Relaxed surfaces of SiSCuP (R3m)

Miller indices refer to the conventional cell with roughly a = 3.7 Å, c = 17.9 Å. A slab's termination, or an adsorbate's site, needn't be the most stable one. Unless it was free, the lattice is the bulk crystal's, which may come from another functional.

A (0001) slab (3 Cu, 3 P, 3 S and 3 Si atoms), relaxed in r2SCAN+rVV10 with the first 4 atoms held:
12
Lattice="3.6635 0 0 -1.8318 3.1727 0 0 0 30.0335" pbc="T T F"
P 0 2.115 13.107
Si 0 0 14.037
S 0 0 16.132
Cu 1.832 1.058 16.926
P 0 0 7.05
Si 1.832 1.058 7.973
S 1.832 1.058 10.116
Cu 0 2.115 10.867
P 1.832 1.058 19.14
Si 0 2.115 20.024
S 0 2.115 22.187
Cu 0 0 22.362

A (11-20) slab (7 Cu, 7 P, 7 S and 7 Si atoms), relaxed in r2SCAN+rVV10:
28
Lattice="6.3454 0 0 2.1151 6.037 0 0 0 25.1305" pbc="T T F"
S 6.2 2.122 6.616
P 4.301 5.361 7.018
Cu 4.478 3.202 7.51
Si 0.345 0.372 7.613
Cu 7.202 2.727 8.617
Si 3.13 0.071 8.871
S 3.086 2.194 8.895
P 7.367 5.156 8.891
S 6.315 2.107 10.677
Cu 4.207 2.964 10.707
P 4.24 5.19 10.743
Si 8.437 6.022 10.751
Si 3.142 0.072 12.565
S 3.17 2.174 12.565
Cu 7.351 2.889 12.565
P 7.359 5.131 12.565
Cu 4.207 2.964 14.424
P 4.24 5.19 14.388
Si 8.437 6.022 14.379
S 6.315 2.107 14.454
S 3.086 2.194 16.235
P 7.367 5.156 16.239
Si 3.13 0.071 16.26
Cu 7.202 2.727 16.514
Si 0.345 0.372 17.517
Cu 4.478 3.202 17.621
P 4.301 5.361 18.112
S 6.2 2.122 18.514

A (11-23) slab (14 Cu, 14 P, 14 S and 14 Si atoms), relaxed in r2SCAN+rVV10 with the first 20 atoms held:
56
Lattice="6.3454 0 0 -2.1151 12.6176 0 0 0 26.1792" pbc="T T F"
P 1.058 3.376 11.22
P 0 9.685 11.22
Si 5.288 4.266 11.49
Si 4.23 10.575 11.49
S 5.288 6.271 12.098
S 4.23 12.579 12.098
Cu 4.23 0.722 12.329
Cu 3.173 7.031 12.329
P 4.23 2.844 12.972
P 3.173 9.153 12.972
Si 2.115 3.734 13.242
Si 1.058 10.043 13.242
S 2.115 5.739 13.851
S 1.058 12.048 13.851
Cu 1.058 0.19 14.081
Cu 0 6.499 14.081
P 1.058 2.312 14.725
P 0 8.621 14.725
Si 5.288 3.203 14.995
Si 4.23 9.511 14.995
S 5.694 0.785 7.367
S 4.637 7.094 7.367
P 1.068 4.678 7.792
P 0.011 10.986 7.792
Cu 0.36 2.599 8.044
Cu -0.698 8.908 8.044
Si -0.686 5.783 8.696
Si -1.744 12.092 8.696
Cu 4.499 1.844 8.993
Cu 3.441 8.153 8.993
P 4.275 4.044 9.477
P 3.217 10.353 9.477
Si 2.113 4.812 9.721
Si 1.055 11.12 9.721
S 3.189 0.589 10.316
S 2.131 6.898 10.316
Cu 0.953 1.14 10.36
Cu -0.104 7.448 10.36
S 5.27 5.23 15.609
S 4.212 11.539 15.609
Cu 3.119 5.904 15.923
Cu 2.061 12.213 15.923
P 4.215 1.815 16.468
P 3.157 8.124 16.468
Si 2.062 2.637 16.811
Si 1.005 8.946 16.811
S 2.076 4.641 17.469
S 1.018 10.95 17.469
Cu -0.134 5.189 17.706
Cu -1.191 11.498 17.706
Si 5.639 2.535 18.121
Si 4.582 8.844 18.121
P 1.064 1.235 18.241
P 0.006 7.543 18.241
S 5.068 4.048 19.325
S 4.01 10.357 19.325

A (01-18) slab (7 Cu, 7 P, 7 S and 7 Si atoms), relaxed in r2SCAN+rVV10 with the first 16 atoms held:
28
Lattice="3.6635 0 0 0 10.3935 0 0 0 27.0775" pbc="T T F"
P 0 1.359 10.756
S 0 6.56 10.761
Cu 1.832 7.882 10.793
Si 1.832 2.76 10.899
S 1.832 3.977 12.604
Cu 0 5.299 12.636
P 1.832 9.17 12.599
Si 0 0.178 12.741
S 0 1.394 14.447
P 0 6.587 14.441
Cu 1.832 2.717 14.479
Si 1.832 7.989 14.584
Cu 0 0.134 16.322
P 1.832 4.005 16.284
S 1.832 9.205 16.289
Si 0 5.406 16.427
P 0 6.273 7.072
Si 1.832 7.577 7.241
S 1.832 9.079 8.748
P 1.832 3.846 8.919
Si 0 5.229 9.103
Cu 0 10.124 9.316
Cu 1.832 7.584 17.719
P 0 1.355 18.178
Si 1.832 2.651 18.233
S 0 6.533 18.285
Cu 0 4.773 19.593
S 1.832 3.706 20.114
